Relaxed structures from a DFT study of AlCl3 adsorbed on diamond(100)-(2×1), with one H on each dimer atom

They can include metastable forms and reference structures, such as a clean host or a free molecule. Learned potentials proposed many of the starting structures, and made any amorphous part.

A slab (AlC128Cl3H32), relaxed in r2SCAN+rVV10 with the first 64 atoms held:
164
Lattice="10.0616 0 0 0 10.0616 0 0 0 29" pbc="T T F"
H 0 0.053 5.001
H 2.515 0.054 5
H 5.031 0.055 5
H 7.546 0.054 5
H 0 2.539 5.028
H 2.516 2.54 5.028
H 5.031 2.541 5.029
H 7.546 2.54 5.028
H 0 5.085 5
H 2.516 5.085 5
H 5.031 5.085 5.001
H 7.546 5.085 5
H 0 7.57 5.028
H 2.517 7.57 5.029
H 5.031 7.57 5.028
H 7.545 7.57 5.029
C 0 0.473 6.012
C 2.515 0.473 6.011
C 5.031 0.474 6.012
C 7.546 0.473 6.011
C 0 2.096 6.029
C 2.515 2.097 6.029
C 5.031 2.097 6.03
C 7.546 2.097 6.029
C 0 5.504 6.012
C 2.515 5.504 6.012
C 5.031 5.504 6.012
C 7.546 5.504 6.012
C 0 7.127 6.03
C 2.516 7.127 6.03
C 5.031 7.127 6.029
C 7.546 7.127 6.03
C 1.258 0.11 6.818
C 3.773 0.11 6.818
C 6.288 0.11 6.818
C 8.804 0.11 6.818
C 1.258 2.446 6.843
C 3.773 2.446 6.844
C 6.289 2.446 6.844
C 8.804 2.446 6.843
C 1.258 5.141 6.818
C 3.773 5.141 6.819
C 6.288 5.141 6.819
C 8.804 5.141 6.818
C 1.258 7.477 6.843
C 3.774 7.477 6.843
C 6.288 7.477 6.843
C 8.804 7.477 6.843
C 1.258 3.808 7.638
C 3.773 3.808 7.638
C 6.289 3.808 7.638
C 8.804 3.808 7.638
C 1.258 8.839 7.638
C 3.773 8.839 7.638
C 6.288 8.839 7.638
C 8.804 8.839 7.638
C 1.258 1.258 7.823
C 3.773 1.258 7.823
C 6.288 1.258 7.823
C 8.804 1.258 7.823
C 1.258 6.289 7.823
C 3.773 6.289 7.824
C 6.288 6.289 7.824
C 8.804 6.289 7.823
C 0 3.809 8.563
C 2.515 3.809 8.564
C 5.031 3.809 8.563
C 7.546 3.809 8.563
C 0 8.839 8.563
C 2.515 8.839 8.563
C 5.031 8.839 8.563
C 7.546 8.839 8.563
C 0 1.26 8.674
C 2.515 1.26 8.675
C 5.031 1.26 8.675
C 7.546 1.26 8.675
C 0 6.292 8.675
C 2.515 6.292 8.675
C 5.03 6.292 8.675
C 7.546 6.292 8.675
C 0 2.556 9.456
C 2.516 2.556 9.457
C 5.031 2.556 9.455
C 7.546 2.556 9.457
C 0 7.587 9.457
C 2.515 7.587 9.457
C 5.031 7.587 9.457
C 7.546 7.587 9.457
C 0 0.008 9.568
C 2.516 0.008 9.568
C 5.031 0.008 9.568
C 7.546 0.008 9.569
C 0 5.039 9.569
C 2.516 5.039 9.569
C 5.031 5.039 9.569
C 7.546 5.039 9.569
C 1.257 2.556 10.308
C 3.774 2.558 10.307
C 6.288 2.558 10.307
C 8.805 2.557 10.308
C 1.258 7.589 10.308
C 3.773 7.589 10.308
C 6.288 7.589 10.309
C 8.803 7.589 10.308
C 1.258 0.007 10.493
C 3.774 0.008 10.493
C 6.288 0.009 10.494
C 8.803 0.008 10.493
C 1.258 5.041 10.495
C 3.773 5.04 10.495
C 6.288 5.04 10.494
C 8.804 5.042 10.494
C 1.259 1.369 11.287
C 3.774 1.371 11.286
C 6.288 1.371 11.289
C 8.802 1.37 11.288
C 1.261 3.708 11.315
C 3.774 3.706 11.313
C 6.287 3.706 11.31
C 8.801 3.709 11.313
C 1.258 6.403 11.29
C 3.773 6.402 11.289
C 6.288 6.402 11.29
C 8.804 6.403 11.289
C 1.258 8.737 11.313
C 3.773 8.738 11.313
C 6.288 8.737 11.314
C 8.804 8.738 11.313
C -0.001 1.714 12.1
C 2.518 1.718 12.1
C 5.031 1.721 12.103
C 7.545 1.722 12.103
C 0.001 3.335 12.109
C 2.517 3.34 12.12
C 5.031 3.343 12.12
C 7.543 3.345 12.117
C -0.001 6.753 12.102
C 2.516 6.752 12.104
C 5.031 6.752 12.104
C 7.546 6.752 12.103
C 0 8.375 12.12
C 2.515 8.375 12.12
C 5.031 8.375 12.12
C 7.546 8.375 12.12
H 2.521 1.275 13.098
H 5.029 1.281 13.105
H 7.546 1.285 13.107
H 10.059 1.267 13.099
H 2.522 3.761 13.132
H 5.032 3.762 13.131
H 7.538 3.766 13.124
H 10.061 3.785 13.129
H 2.516 6.313 13.105
H 5.03 6.312 13.106
H 7.548 6.312 13.106
H 10.06 6.317 13.105
H 0.001 8.792 13.132
H 2.514 8.794 13.132
H 5.031 8.794 13.132
H 7.547 8.793 13.132
Al 0.243 3.427 15.439
Cl 1.101 5.317 15.531
Cl 1.463 1.757 15.621
Cl 8.263 3.204 15.734

A slab (AlC128Cl3H32), relaxed in r2SCAN+rVV10 with the first 64 atoms held:
164
Lattice="10.0616 0 0 0 10.0616 0 0 0 29" pbc="T T F"
H 0 0.053 5.001
H 2.515 0.054 5
H 5.031 0.055 5
H 7.546 0.054 5
H 0 2.539 5.028
H 2.516 2.54 5.028
H 5.031 2.541 5.029
H 7.546 2.54 5.028
H 0 5.085 5
H 2.516 5.085 5
H 5.031 5.085 5.001
H 7.546 5.085 5
H 0 7.57 5.028
H 2.517 7.57 5.029
H 5.031 7.57 5.028
H 7.545 7.57 5.029
C 0 0.473 6.012
C 2.515 0.473 6.011
C 5.031 0.474 6.012
C 7.546 0.473 6.011
C 0 2.096 6.029
C 2.515 2.097 6.029
C 5.031 2.097 6.03
C 7.546 2.097 6.029
C 0 5.504 6.012
C 2.515 5.504 6.012
C 5.031 5.504 6.012
C 7.546 5.504 6.012
C 0 7.127 6.03
C 2.516 7.127 6.03
C 5.031 7.127 6.029
C 7.546 7.127 6.03
C 1.258 0.11 6.818
C 3.773 0.11 6.818
C 6.288 0.11 6.818
C 8.804 0.11 6.818
C 1.258 2.446 6.843
C 3.773 2.446 6.844
C 6.289 2.446 6.844
C 8.804 2.446 6.843
C 1.258 5.141 6.818
C 3.773 5.141 6.819
C 6.288 5.141 6.819
C 8.804 5.141 6.818
C 1.258 7.477 6.843
C 3.774 7.477 6.843
C 6.288 7.477 6.843
C 8.804 7.477 6.843
C 1.258 3.808 7.638
C 3.773 3.808 7.638
C 6.289 3.808 7.638
C 8.804 3.808 7.638
C 1.258 8.839 7.638
C 3.773 8.839 7.638
C 6.288 8.839 7.638
C 8.804 8.839 7.638
C 1.258 1.258 7.823
C 3.773 1.258 7.823
C 6.288 1.258 7.823
C 8.804 1.258 7.823
C 1.258 6.289 7.823
C 3.773 6.289 7.824
C 6.288 6.289 7.824
C 8.804 6.289 7.823
C 0 3.808 8.563
C 2.515 3.808 8.563
C 5.031 3.808 8.563
C 7.546 3.808 8.563
C 0 8.84 8.563
C 2.515 8.839 8.563
C 5.031 8.84 8.564
C 7.546 8.84 8.563
C 0 1.261 8.675
C 2.516 1.261 8.675
C 5.031 1.261 8.675
C 7.546 1.261 8.675
C 0 6.292 8.675
C 2.515 6.292 8.675
C 5.031 6.291 8.676
C 7.546 6.291 8.675
C 0 2.556 9.457
C 2.515 2.556 9.457
C 5.031 2.556 9.457
C 7.546 2.556 9.457
C 0.001 7.587 9.457
C 2.515 7.587 9.455
C 5.03 7.587 9.457
C 7.546 7.587 9.456
C 0 0.008 9.569
C 2.516 0.009 9.569
C 5.03 0.008 9.569
C 7.546 0.009 9.569
C 0 5.039 9.569
C 2.515 5.039 9.568
C 5.03 5.039 9.569
C 7.546 5.039 9.568
C 1.258 2.558 10.309
C 3.773 2.558 10.308
C 6.288 2.558 10.308
C 8.804 2.559 10.308
C 1.259 7.589 10.307
C 3.772 7.589 10.307
C 6.289 7.587 10.308
C 8.803 7.588 10.308
C 1.258 0.009 10.494
C 3.773 0.009 10.495
C 6.289 0.011 10.495
C 8.803 0.011 10.494
C 1.258 5.039 10.494
C 3.772 5.039 10.493
C 6.289 5.038 10.493
C 8.804 5.039 10.494
C 1.258 1.371 11.29
C 3.773 1.372 11.29
C 6.288 1.372 11.29
C 8.804 1.373 11.289
C 1.258 3.706 11.314
C 3.773 3.707 11.314
C 6.288 3.706 11.313
C 8.804 3.707 11.313
C 1.258 6.402 11.289
C 3.772 6.402 11.286
C 6.287 6.399 11.288
C 8.806 6.401 11.288
C 1.259 8.737 11.311
C 3.772 8.737 11.313
C 6.285 8.739 11.315
C 8.807 8.74 11.314
C 0 1.721 12.103
C 2.516 1.721 12.104
C 5.03 1.722 12.104
C 7.547 1.722 12.102
C 0 3.344 12.12
C 2.515 3.344 12.12
C 5.031 3.344 12.12
C 7.546 3.344 12.12
C 5.028 6.748 12.1
C 7.547 6.744 12.102
C 0.001 6.753 12.103
C 2.516 6.752 12.103
C 0.003 8.376 12.118
C 2.515 8.374 12.12
C 5.029 8.37 12.12
C 7.545 8.366 12.11
H 2.516 1.281 13.106
H 5.03 1.282 13.105
H 7.548 1.287 13.105
H 10.061 1.281 13.106
H 0 3.763 13.132
H 2.516 3.763 13.131
H 5.032 3.763 13.132
H 7.545 3.761 13.132
H 0.001 6.316 13.107
H 2.517 6.312 13.105
H 5.024 6.305 13.098
H 7.549 6.296 13.1
H 0.009 8.797 13.125
H 2.514 8.793 13.131
H 5.023 8.792 13.132
H 7.548 8.822 13.127
Al 7.289 8.444 15.422
Cl 6.476 0.291 15.537
Cl 6.029 6.807 15.616
Cl 9.325 8.165 15.711

A slab (C128H32), relaxed in r2SCAN+rVV10 with the first 64 atoms held:
160
Lattice="10.0616 0 0 0 10.0616 0 0 0 25" pbc="T T F"
H 0 0.053 5.001
H 2.515 0.054 5
H 5.031 0.055 5
H 7.546 0.054 5
H 0 2.539 5.028
H 2.516 2.54 5.028
H 5.031 2.541 5.029
H 7.546 2.54 5.028
H 0 5.085 5
H 2.516 5.085 5
H 5.031 5.085 5.001
H 7.546 5.085 5
H 0 7.57 5.028
H 2.517 7.57 5.029
H 5.031 7.57 5.028
H 7.545 7.57 5.029
C 0 0.473 6.012
C 2.515 0.473 6.011
C 5.031 0.474 6.012
C 7.546 0.473 6.011
C 0 2.096 6.029
C 2.515 2.097 6.029
C 5.031 2.097 6.03
C 7.546 2.097 6.029
C 0 5.504 6.012
C 2.515 5.504 6.012
C 5.031 5.504 6.012
C 7.546 5.504 6.012
C 0 7.127 6.03
C 2.516 7.127 6.03
C 5.031 7.127 6.029
C 7.546 7.127 6.03
C 1.258 0.11 6.818
C 3.773 0.11 6.818
C 6.288 0.11 6.818
C 8.804 0.11 6.818
C 1.258 2.446 6.843
C 3.773 2.446 6.844
C 6.289 2.446 6.844
C 8.804 2.446 6.843
C 1.258 5.141 6.818
C 3.773 5.141 6.819
C 6.288 5.141 6.819
C 8.804 5.141 6.818
C 1.258 7.477 6.843
C 3.774 7.477 6.843
C 6.288 7.477 6.843
C 8.804 7.477 6.843
C 1.258 3.808 7.638
C 3.773 3.808 7.638
C 6.289 3.808 7.638
C 8.804 3.808 7.638
C 1.258 8.839 7.638
C 3.773 8.839 7.638
C 6.288 8.839 7.638
C 8.804 8.839 7.638
C 1.258 1.258 7.823
C 3.773 1.258 7.823
C 6.288 1.258 7.823
C 8.804 1.258 7.823
C 1.258 6.289 7.823
C 3.773 6.289 7.824
C 6.288 6.289 7.824
C 8.804 6.289 7.823
C 0 3.809 8.563
C 2.515 3.808 8.564
C 5.031 3.808 8.564
C 7.546 3.809 8.563
C 0 8.839 8.563
C 2.515 8.839 8.563
C 5.031 8.839 8.564
C 7.546 8.839 8.563
C 0 1.261 8.675
C 2.515 1.261 8.675
C 5.031 1.261 8.675
C 7.546 1.261 8.675
C 0 6.292 8.675
C 2.515 6.292 8.675
C 5.031 6.292 8.676
C 7.546 6.292 8.675
C 0 2.556 9.457
C 2.515 2.556 9.457
C 5.031 2.555 9.457
C 7.546 2.555 9.457
C 0 7.587 9.457
C 2.515 7.587 9.457
C 5.031 7.587 9.457
C 7.546 7.587 9.457
C 0 0.008 9.569
C 2.515 0.008 9.569
C 5.031 0.008 9.569
C 7.546 0.008 9.569
C 0 5.039 9.569
C 2.515 5.039 9.569
C 5.031 5.039 9.569
C 7.546 5.039 9.569
C 1.258 2.558 10.308
C 3.773 2.558 10.309
C 6.288 2.558 10.308
C 8.804 2.558 10.308
C 1.258 7.589 10.309
C 3.773 7.589 10.309
C 6.288 7.589 10.309
C 8.804 7.589 10.308
C 1.258 0.009 10.494
C 3.773 0.009 10.495
C 6.288 0.009 10.495
C 8.804 0.009 10.494
C 1.258 5.04 10.494
C 3.773 5.04 10.494
C 6.288 5.04 10.494
C 8.804 5.04 10.494
C 1.258 1.371 11.29
C 3.773 1.371 11.29
C 6.288 1.371 11.29
C 8.804 1.371 11.29
C 1.258 3.707 11.313
C 3.773 3.707 11.313
C 6.288 3.707 11.313
C 8.804 3.707 11.313
C 1.258 6.402 11.29
C 3.773 6.402 11.29
C 6.288 6.402 11.289
C 8.804 6.402 11.289
C 1.258 8.738 11.313
C 3.773 8.738 11.314
C 6.288 8.738 11.313
C 8.804 8.738 11.313
C 0 1.722 12.103
C 2.515 1.722 12.103
C 5.031 1.722 12.103
C 7.546 1.722 12.103
C 0 3.344 12.12
C 2.515 3.344 12.12
C 5.031 3.344 12.12
C 7.546 3.344 12.12
C 0 6.753 12.103
C 2.515 6.752 12.103
C 5.031 6.752 12.103
C 7.546 6.752 12.103
C 0 8.375 12.12
C 2.515 8.375 12.12
C 5.031 8.374 12.12
C 7.546 8.375 12.12
H 0 1.281 13.105
H 2.515 1.281 13.105
H 5.031 1.281 13.105
H 7.546 1.281 13.106
H 0 3.764 13.131
H 2.515 3.763 13.131
H 5.031 3.763 13.131
H 7.546 3.764 13.131
H 0 6.312 13.106
H 2.515 6.311 13.105
H 5.031 6.31 13.105
H 7.546 6.311 13.105
H 0 8.795 13.131
H 2.515 8.794 13.131
H 5.031 8.793 13.132
H 7.546 8.794 13.131
